Relaxed crystal structures

Sc5Si2Te (I4/mcm), relaxed in r2SCAN+rVV10:
{"group": "I4/mcm", "cell": {"a": 7.107, "c": 12.97}, "sites": [["Sc", "4c", 0, 0, 0], ["Sc", "16l", 0.1645, 0.6645, 0.1409], ["Si", "8h", 0.3688, 0.8688, 0], ["Te", "4a", 0, 0, 0.25]]}

Sc5Si2Te (Cmcm), relaxed in r2SCAN+rVV10:
{"group": "Cmcm", "cell": {"a": 14.034, "b": 8.017, "c": 5.812}, "sites": [["Sc", "8e", 0.3237, 0, 0], ["Sc", "4c", 0, 0.2316, 0.25], ["Sc", "8g", 0.1302, 0.8863, 0.25], ["Si", "8g", 0.305, 0.6998, 0.25], ["Te", "4c", 0, 0.6174, 0.25]]}

Sc4Te4Se (I4/m), relaxed in r2SCAN+rVV10:
{"group": "I4/m", "cell": {"a": 8.978, "c": 5.852}, "sites": [["Sc", "8h", 0.2168, 0.4061, 0], ["Se", "2b", 0, 0, 0.5], ["Te", "8h", 0.0924, 0.7069, 0]]}

Sc3Bi2Te (P63/mmc), relaxed in r2SCAN+rVV10:
{"group": "P6_3/mmc", "cell": {"a": 4.211, "c": 20.574}, "sites": [["Sc", "2a", 0, 0, 0], ["Sc", "4f", "1/3", "2/3", 0.6639], ["Bi", "4f", "1/3", "2/3", 0.0835], ["Te", "2b", 0, 0, 0.25]]}
